Relaxed surfaces of Nb5Ge3Ga (P63/mcm)

Miller indices refer to the conventional cell with roughly a = 8.0 Å, c = 5.4 Å. A slab's termination, or an adsorbate's site, needn't be the most stable one. Unless it was free, the lattice is the bulk crystal's, which may come from another functional.

A (10-10) slab (4 Ga, 12 Ge and 20 Nb atoms), relaxed in r2SCAN with the first 12 atoms held:
36
Lattice="5.3966 0 0 0 7.9545 0 0 0 26.6486" pbc="T T F"
Ge 4.047 0.875 12.37
Nb 1.349 1.773 12.37
Ga 0 3.977 12.37
Ga 2.698 3.977 12.37
Nb 4.047 6.182 12.37
Ge 1.349 7.08 12.37
Nb 4.047 2.875 14.279
Nb 1.349 5.079 14.279
Nb 0 0 14.666
Nb 2.698 0 14.666
Ge 1.349 2.426 15.057
Ge 4.047 5.529 15.057
Nb 1.349 1.015 7.589
Ge 4.047 1.608 7.555
Ge 1.349 6.346 7.555
Nb 4.047 6.94 7.589
Nb 0 3.977 8.019
Nb 2.698 3.977 8.019
Ge 1.349 2.42 9.779
Ge 4.047 5.535 9.779
Nb 0 0 10.066
Nb 2.698 0 10.066
Nb 4.047 2.764 10.426
Nb 1.349 5.19 10.426
Ge 4.047 1.536 16.536
Ge 1.349 6.418 16.536
Nb 0 3.977 16.941
Nb 2.698 3.977 16.941
Nb 1.349 0.979 17.376
Nb 4.047 6.976 17.376
Nb 4.047 2.222 19.018
Nb 1.349 5.733 19.018
Ge 1.349 2.906 19.222
Ge 4.047 5.048 19.222
Ga 0 0 19.736
Ga 2.698 0 19.736

A (11-20) slab (6 Ga, 18 Ge and 30 Nb atoms), relaxed in r2SCAN:
54
Lattice="5.3966 0 0 0 13.7776 0 0 0 26.2803" pbc="T T F"
Nb 1.349 0 7.731
Ge 4.047 4.12 7.704
Ge 4.047 9.658 7.704
Ge 4.047 0 8.066
Nb 1.349 4.583 8.242
Nb 1.349 9.195 8.242
Ga 0.018 6.889 8.602
Ga 2.68 6.889 8.602
Nb 0.021 2.218 9.265
Nb 2.678 2.218 9.265
Nb 0.021 11.56 9.265
Nb 2.678 11.56 9.265
Nb 4.047 5.196 10.242
Nb 4.047 8.582 10.242
Ge 1.349 0 10.253
Ge 1.349 4.23 10.772
Ge 1.349 9.548 10.772
Nb 4.047 0 10.906
Nb 1.349 6.889 11.191
Ge 4.047 2.789 11.564
Ge 4.047 10.989 11.564
Nb 1.349 1.958 12.111
Nb 1.349 11.82 12.111
Ge 4.047 6.889 12.318
Ga 0 0 13.14
Ga 2.698 0 13.14
Nb 0 4.642 13.14
Nb 2.698 4.642 13.14
Nb 0 9.136 13.14
Nb 2.698 9.136 13.14
Ge 1.349 6.889 13.962
Nb 4.047 1.958 14.17
Nb 4.047 11.82 14.17
Ge 1.349 2.789 14.717
Ge 1.349 10.989 14.717
Nb 4.047 6.889 15.089
Nb 1.349 0 15.375
Ge 4.047 4.23 15.508
Ge 4.047 9.548 15.508
Ge 4.047 0 16.028
Nb 1.349 5.196 16.038
Nb 1.349 8.582 16.038
Nb 2.719 2.218 17.015
Nb 5.376 2.218 17.015
Nb 2.719 11.56 17.015
Nb 5.376 11.56 17.015
Ga 2.717 6.889 17.679
Ga 5.378 6.889 17.679
Nb 4.047 4.583 18.038
Nb 4.047 9.195 18.038
Ge 1.349 0 18.214
Nb 4.047 0 18.549
Ge 1.349 4.12 18.576
Ge 1.349 9.658 18.576

A (10-11) slab (12 Ga, 36 Ge and 60 Nb atoms), relaxed in r2SCAN:
108
Lattice="9.6124 0 0 3.0298 14.4833 0 0 0 27.5247" pbc="T T F"
Ga 3.103 14.227 7.092
Nb 10.861 12.628 7.822
Nb 4.619 5.455 7.947
Ge 6.268 0.151 7.995
Ge 2.952 7.397 7.973
Nb 1.416 5.089 8.29
Nb 7.749 12.343 8.304
Ge 8.968 3.134 8.438
Ge 5.677 10.329 8.46
Ga 7.827 8.175 8.72
Nb 4.62 12.763 8.715
Ga 1.602 0.932 8.815
Ge 3.465 3.211 8.774
Nb 7.897 5.569 8.839
Ge 9.775 10.411 8.781
Nb 6.2 2.833 8.895
Nb 2.907 10.06 8.866
Nb 4.115 0.513 9.523
Nb 8.608 0.721 9.522
Nb 10.385 7.738 9.499
Nb 5.291 7.889 9.527
Nb 3.016 5.678 10.227
Ge 12.087 12.551 10.157
Ge 5.781 5.299 10.251
Nb 9.338 12.918 10.256
Nb 1.338 2.99 10.524
Nb 7.655 10.246 10.524
Ge 9.868 5.41 10.69
Ge 6.559 12.663 10.678
Nb 7.792 3.498 10.949
Nb 4.474 10.746 10.943
Ge 6.387 1.114 11.031
Ge 3.081 8.362 11.022
Nb 4.699 3.287 11.51
Nb 11.021 10.551 11.501
Nb 7.666 6.689 11.592
Ga 9.318 8.629 11.637
Nb 4.349 13.933 11.594
Ga 2.994 1.368 11.654
Ge 9.345 1.549 12.199
Ge 6.039 8.784 12.168
Nb 4.529 6.416 12.387
Nb 10.867 13.659 12.386
Ge 2.504 4.509 12.696
Nb 11.006 6.953 12.724
Ge 8.812 11.748 12.697
Nb 7.716 14.183 12.731
Nb 9.34 4.203 13.09
Nb 6.038 11.446 13.066
Ge 6.613 4.724 13.168
Ge 3.325 11.97 13.171
Nb 7.136 2.023 13.625
Nb 3.842 9.262 13.621
Ga 4.546 2.058 13.77
Ga 10.864 9.315 13.755
Nb 1.956 2.11 13.903
Nb 8.274 9.35 13.9
Ge 8.798 6.649 14.357
Nb 6.07 7.17 14.435
Ge 5.503 13.886 14.353
Nb 12.403 14.41 14.459
Nb 4.404 4.42 14.8
Ge 3.294 6.863 14.829
Nb 10.725 11.674 14.794
Ge 9.629 14.108 14.828
Nb 1.269 4.956 15.138
Nb 7.573 12.197 15.138
Ge 6.065 9.824 15.326
Ge 9.371 2.589 15.357
Ga 6.093 2.743 15.888
Nb 7.744 4.684 15.933
Ga 2.804 10.005 15.871
Nb 4.478 11.923 15.931
Nb 4.389 0.822 16.024
Nb 10.711 8.086 16.015
Ge 2.717 3.01 16.503
Ge 9.023 10.259 16.494
Nb 1.324 0.626 16.581
Nb 7.618 7.874 16.576
Ge 5.542 5.963 16.835
Ge 11.881 13.193 16.847
Nb 7.755 1.127 17
Nb 4.46 8.383 17.001
Nb 2.782 5.695 17.297
Ge 9.629 6.074 17.274
Nb 9.103 12.938 17.269
Ge 6.354 13.305 17.368
Nb 10.119 3.484 17.997
Nb 5.025 3.634 18.026
Nb 6.803 10.651 18.003
Nb 11.296 10.86 18.002
Nb 9.21 8.54 18.63
Ge 5.636 0.961 18.744
Nb 2.891 1.312 18.659
Nb 7.513 5.803 18.686
Ga 4.196 10.441 18.709
Ga 7.583 3.197 18.805
Ge 2.333 8.161 18.75
Nb 4.208 13.093 18.81
Ge 9.734 1.044 19.064
Ge 6.442 8.239 19.087
Nb 4.382 6.284 19.234
Nb 10.691 13.513 19.22
Ge 9.142 11.221 19.53
Ge 2.846 3.976 19.552
Nb 10.792 5.917 19.578
Nb 7.579 13.228 19.703
Ga 5.725 11.629 20.433

A (11-22) slab (10 Ga, 30 Ge and 50 Nb atoms), relaxed in r2SCAN:
90
Lattice="9.6124 0 0 0 13.7776 0 0 0 24.9624" pbc="T T F"
Ga 3.33 0 7.322
Ga 7.937 6.889 7.308
Ge 6.176 0 7.545
Ge 5.667 4.314 7.698
Ge 5.667 9.463 7.698
Nb 1.448 1.768 7.911
Nb 1.448 12.009 7.911
Nb 7.611 2.312 8.112
Ge 0.186 4.195 8.066
Nb 2.93 4.518 8.146
Nb 0.863 6.889 8.126
Nb 2.93 9.259 8.146
Ge 0.186 9.582 8.066
Nb 7.611 11.466 8.112
Ge 9.184 0 8.338
Nb 5.493 6.889 8.268
Nb 4.575 2.057 8.618
Nb 4.575 11.72 8.618
Ge 3.126 6.889 9.518
Nb 7.63 5.024 9.582
Nb 7.63 8.754 9.582
Nb 1.966 0 10.076
Nb 7.159 0 10.147
Ga 4.553 0 10.192
Nb 9.306 2.278 10.191
Ge 2.504 2.689 10.151
Ge 2.504 11.088 10.151
Nb 9.306 11.5 10.191
Nb 4.499 4.611 10.29
Ga 9.261 6.889 10.281
Nb 4.499 9.166 10.29
Ge 6.56 2.721 10.533
Ge 6.56 11.057 10.533
Nb 1.398 4.998 10.716
Nb 1.398 8.78 10.716
Ge 6.095 6.889 10.895
Ge 9.434 0 11.765
Nb 4.377 1.9 12.008
Nb 4.377 11.877 12.008
Ge 8.819 4.23 12.166
Ge 8.819 9.548 12.166
Nb 3.831 6.889 12.305
Ga 6.06 0 12.481
Nb 1.253 2.322 12.481
Nb 6.06 4.613 12.481
Ga 1.253 6.889 12.481
Nb 6.06 9.165 12.481
Nb 1.253 11.455 12.481
Nb 8.288 6.889 12.657
Ge 3.3 4.23 12.796
Ge 3.3 9.548 12.796
Nb 7.742 1.9 12.954
Nb 7.742 11.877 12.954
Ge 2.685 0 13.197
Ge 6.024 6.889 14.067
Nb 1.109 4.998 14.246
Nb 1.109 8.78 14.246
Ge 5.56 2.721 14.429
Ge 5.56 11.057 14.429
Nb 7.62 4.611 14.673
Ga 2.858 6.889 14.681
Nb 7.62 9.166 14.673
Nb 4.96 0 14.815
Ga 7.566 0 14.771
Nb 2.813 2.278 14.771
Ge 0.003 2.689 14.811
Ge 0.003 11.088 14.811
Nb 2.813 11.5 14.771
Nb 0.54 0 14.886
Nb 4.489 5.024 15.381
Ge 8.993 6.889 15.444
Nb 4.489 8.754 15.381
Nb 7.544 2.057 16.345
Nb 7.544 11.72 16.345
Ge 2.935 0 16.624
Nb 6.626 6.889 16.694
Nb 4.508 2.312 16.85
Nb 9.189 4.518 16.817
Nb 1.644 6.889 16.837
Nb 9.189 9.259 16.817
Nb 4.508 11.466 16.85
Ge 2.321 4.195 16.896
Ge 2.321 9.582 16.896
Nb 1.058 1.768 17.052
Nb 1.058 12.009 17.052
Ge 6.452 4.314 17.265
Ge 6.452 9.463 17.265
Ge 5.943 0 17.417
Ga 8.789 0 17.641
Ga 4.182 6.889 17.655

A (10-12) slab (10 Ga, 30 Ge and 50 Nb atoms), relaxed in r2SCAN:
90
Lattice="7.9545 0 0 0 14.7968 0 0 0 27.3422" pbc="T T F"
Ge 4.839 0.437 7.534
Nb 2.043 0.459 7.862
Ga 7.561 1.353 7.855
Nb 3.88 3.028 7.995
Ga 3.975 8.66 8.027
Nb 7.95 10.505 8.012
Ge 1.484 12.708 8.174
Ge 2.441 5.345 8.327
Nb 6.862 13.581 8.317
Nb 4.894 6.177 8.457
Ge 6.436 3.92 8.764
Ge 5.461 11.251 8.764
Nb 1.233 3.111 9.254
Nb 2.742 10.643 9.345
Nb 3.956 13.471 9.393
Nb 7.927 6.081 9.487
Ge 0.899 8.743 9.769
Nb 5.794 1.459 9.948
Nb 6.166 8.789 9.896
Ge 3.164 1.437 10.063
Nb 1.051 14.572 10.331
Nb 4.031 4.069 10.353
Nb 2.978 7.099 10.427
Nb 7.895 11.496 10.352
Ge 6.387 13.795 10.941
Ge 5.552 6.391 11.001
Ga 0.007 1.95 11.184
Ga 3.991 9.344 11.16
Ge 1.616 4.968 11.397
Ge 2.341 12.42 11.409
Nb 6.892 4.238 11.678
Nb 5.056 11.632 11.703
Nb 0.049 7.213 11.939
Nb 3.965 14.566 11.998
Ge 4.879 2.449 12.432
Nb 2.214 2.464 12.447
Ge 7.07 9.848 12.399
Nb 1.758 9.88 12.402
Nb 4 5.091 12.873
Nb 7.903 12.501 12.899
Nb 5.132 8.087 13.145
Nb 6.825 0.654 13.161
Ge 2.479 7.389 13.333
Ge 1.506 14.773 13.38
Ga 0 2.952 13.671
Ga 3.977 10.351 13.671
Ge 6.448 5.929 13.962
Ge 5.476 13.312 14.009
Nb 1.129 5.25 14.181
Nb 2.823 12.614 14.197
Nb 0.051 8.201 14.443
Nb 3.954 0.814 14.469
Nb 5.74 3.44 14.895
Ge 3.075 3.456 14.911
Nb 6.197 10.822 14.94
Ge 0.884 10.854 14.943
Nb 3.989 6.136 15.344
Nb 7.906 13.489 15.403
Nb 2.898 9.07 15.639
Nb 1.062 1.667 15.665
Ge 6.339 0.937 15.946
Ge 5.613 8.281 15.934
Ga 7.948 3.955 16.158
Ga 3.963 11.358 16.182
Ge 2.402 14.311 16.342
Ge 1.567 6.906 16.401
Nb 4.976 13.602 16.915
Nb 3.924 1.835 16.989
Nb 6.903 6.13 17.011
Nb 0.06 9.206 16.99
Ge 4.79 4.468 17.279
Nb 2.16 4.445 17.395
Nb 1.788 11.912 17.446
Ge 7.055 11.959 17.573
Nb 3.998 7.231 17.949
Nb 0.027 14.621 17.855
Nb 5.212 10.059 17.997
Nb 6.722 2.794 18.088
Ge 1.518 1.984 18.578
Ge 2.493 9.45 18.578
Nb 3.061 14.525 18.885
Ge 5.514 0.56 19.015
Nb 1.092 7.12 19.025
Ge 6.47 7.994 19.168
Nb 4.075 2.877 19.347
Nb 0.004 10.196 19.33
Ga 3.98 12.042 19.315
Ga 0.394 4.552 19.487
Nb 5.912 5.445 19.48
Ge 3.115 5.468 19.809
